Relaxed structures from a DFT study of gaseous CH2=CHCN; name: acrylonitrile

They can include metastable forms and fragments. An ion may have rearranged or come apart. Learned potentials proposed many of the starting structures.

The neutral form of the molecule with SMILES C=CC#N (3 C, 3 H and 1 N atoms, singlet), relaxed in ωB97X-D3(BJ):
7
pbc="F F F"
C -0.929 -0.037 -0.489
C 0.029 0.341 0.35
C 1.324 -0.284 0.365
N 2.363 -0.776 0.387
H -0.773 -0.838 -1.202
H -1.896 0.452 -0.478
H -0.119 1.141 1.067

The cation of the molecule with SMILES C=CC#N (3 C, 3 H and 1 N atoms, charge +1, doublet), relaxed in ωB97X-D3(BJ):
7
pbc="F F F"
C -0.905 -0.003 -0.554
C 0.038 0.326 0.423
C 1.277 -0.296 0.415
N 2.319 -0.829 0.395
H -0.68 -0.74 -1.321
H -1.88 0.48 -0.556
H -0.169 1.062 1.198

The anion of the molecule with SMILES C=CC#N (3 C, 3 H and 1 N atoms, charge -1, doublet), relaxed in ωB97X-D3(BJ):
7
pbc="F F F"
C -1.037 -0.208 -0.302
C 0.102 0.368 0.313
C 1.408 -0.089 0.148
N 2.509 -0.475 0.008
H -0.947 -1.04 -0.991
H -2.02 0.227 -0.156
H -0.015 1.217 0.98

The neutral form of the molecule with SMILES [CH]=CC#N (3 C, 2 H and 1 N atoms, doublet), relaxed in ωB97X-D3(BJ):
6
pbc="F F F"
C -1.206 -0.457 0.184
C -0.252 0.439 0.225
C 1.076 0.147 -0.255
N 2.135 -0.085 -0.637
H -1.335 -1.482 -0.137
H -0.418 1.439 0.621

The cation of the molecule with SMILES [CH]=CC#N (3 C, 2 H and 1 N atoms, charge +1, singlet), relaxed in ωB97X-D3(BJ):
6
pbc="F F F"
C -1.066 -0.222 0.084
C 0.173 0.034 -0.013
C 1.491 0.309 -0.117
N 2.625 0.547 -0.207
H -1.409 -1.177 0.501
H -1.814 0.509 -0.248

The anion of the molecule with SMILES [CH]=CC#N (3 C, 2 H and 1 N atoms, charge -1, singlet), relaxed in ωB97X-D3(BJ):
6
pbc="F F F"
C -1.261 -0.603 0.386
C -0.27 0.328 0.392
C 0.927 0.257 -0.41
N 1.887 0.196 -1.057
H -0.975 -1.399 -0.333
H -0.308 1.221 1.022

The neutral form of the molecule with SMILES C=[C]C#N (3 C, 2 H and 1 N atoms, doublet), relaxed in ωB97X-D3(BJ):
6
pbc="F F F"
C -1.073 0.045 0.153
C 0.189 -0.272 0.147
C 1.496 -0.105 -0.186
N 2.634 -0.042 -0.424
H -1.435 0.936 -0.361
H -1.81 -0.562 0.672

The anion of the molecule with SMILES C=[C]C#N (3 C, 2 H and 1 N atoms, charge -1, singlet), relaxed in ωB97X-D3(BJ):
6
pbc="F F F"
C -0.961 0.017 0.181
C 0.164 -0.684 0.403
C 1.351 -0.155 -0.171
N 2.382 0.188 -0.596
H -1.015 0.95 -0.401
H -1.922 -0.316 0.584
